Relaxed structures from a DFT study of the aqueous cleavage of the Si-N bond of Si(OH)3-N(CH3)2 (a cluster model of SiCN) by water; 3 further explicit waters

They can include metastable forms and fragments. Learned potentials proposed many of the starting structures.

The reactants' complex (2 C, 17 H, 1 N, 7 O and 1 Si atoms, singlet), relaxed in B3LYP-D4 in a continuum of water:
28
pbc="F F F"
C 0.811 -1.165 1.719
N 1.374 -0.397 0.569
C 1.734 0.995 0.97
Si 0.261 -0.449 -0.954
O 1.198 0.225 -2.103
O 0.213 -2.039 -1.305
O -1.075 0.273 -0.549
O -1.227 2.896 -0.735
O -2.905 -1.092 0.768
O 0.996 2.902 -2.305
O -1.751 -3.409 -0.076
H 1.53 -1.151 2.548
H 0.623 -2.199 1.407
H -0.128 -0.693 2.032
H 0.821 1.522 1.273
H 2.439 0.958 1.811
H 2.196 1.51 0.119
H -2.252 -2.638 0.299
H -0.482 -2.594 -0.856
H -3.763 -0.922 0.35
H 2.251 -0.864 0.301
H -1.093 3.262 0.152
H -2.245 -0.525 0.263
H 1.175 1.216 -2.201
H 1.728 3.36 -1.864
H 0.212 3.028 -1.708
H -1.199 1.897 -0.617
H -1.439 -3.91 0.692

The products' complex (2 C, 17 H, 1 N, 7 O and 1 Si atoms, singlet), relaxed in B3LYP-D4 in a continuum of water:
28
pbc="F F F"
C 2.518 0.514 0.437
N 1.367 0.318 -0.472
C 1.641 -0.549 -1.64
Si -2.068 -0.794 -0.049
O -3.415 -0.634 0.903
O -0.772 -0.655 0.865
O -2.087 0.315 -1.275
O -2.267 -2.267 -0.785
O -0.59 1.727 2.048
O 0.772 -2.768 1.403
O -0.583 2.534 -0.568
H 2.208 1.168 1.261
H 2.827 -0.462 0.832
H 3.348 0.973 -0.117
H 2.454 -0.114 -2.237
H 1.932 -1.544 -1.28
H 0.73 -0.623 -2.247
H -0.621 2.439 0.417
H 0.547 -0.091 0.076
H -0.693 0.793 1.701
H 1.021 1.236 -0.792
H -0.861 3.441 -0.763
H -1.395 1.902 2.558
H 1.33 -2.853 0.616
H 0.174 -1.995 1.201
H -4.278 -0.669 0.465
H -1.621 -2.508 -1.465
H -1.618 1.163 -1.093

An intermediate (2 C, 17 H, 1 N, 7 O and 1 Si atoms, singlet), relaxed in B3LYP-D4 in a continuum of water:
28
pbc="F F F"
C 0.748 1.614 -1.204
N 0.637 0.258 -0.612
C 1.503 -0.689 -1.357
Si 0.838 0.19 1.398
O -0.466 1.258 1.425
O 1.084 0.156 3.114
O 2.399 0.714 1.128
O -2.226 -0.621 -1.962
O 0.411 -1.433 1.246
O -1.423 -2.739 -0.321
O -2.783 1.345 -0.046
H 0.062 2.299 -0.696
H 1.777 1.976 -1.089
H 0.498 1.572 -2.275
H 2.551 -0.381 -1.25
H 1.378 -1.7 -0.957
H 1.231 -0.679 -2.423
H -0.681 1.589 2.309
H 0.324 -0.119 3.646
H 2.907 0.828 1.944
H -0.327 -0.047 -0.784
H -2.485 0.071 -1.314
H -0.736 -2.285 0.225
H 0.478 -1.933 2.072
H -1.993 -1.403 -1.414
H -0.937 -3.408 -0.826
H -1.942 1.342 0.471
H -2.824 2.224 -0.451

An intermediate (2 C, 17 H, 1 N, 7 O and 1 Si atoms, singlet), relaxed in B3LYP-D4 in a continuum of water:
28
pbc="F F F"
C 0.985 -3.225 0.04
N 1.23 -1.822 -0.385
C 1.434 -1.759 -1.857
Si -0.058 -0.509 0.302
O 0.317 -1.007 1.84
O 0.816 0.704 -0.35
O -1.249 -1.267 -0.567
O -1.391 0.672 1.033
O 0.048 3.155 -0.215
O -0.27 2.678 2.281
O -2.314 2.33 -0.766
H 1.806 -3.865 -0.312
H 0.921 -3.273 1.132
H 0.041 -3.572 -0.399
H 1.684 -0.734 -2.148
H 2.25 -2.438 -2.144
H 0.51 -2.07 -2.359
H -0.221 -0.657 2.564
H 0.527 1.689 -0.307
H -2.16 -0.976 -0.425
H 2.116 -1.536 0.044
H -1.87 1.216 0.324
H 0.595 3.823 -0.65
H -0.087 3.035 1.339
H -1.01 1.384 1.646
H -0.902 3.293 2.683
H -1.395 2.772 -0.686
H -2.353 1.958 -1.66
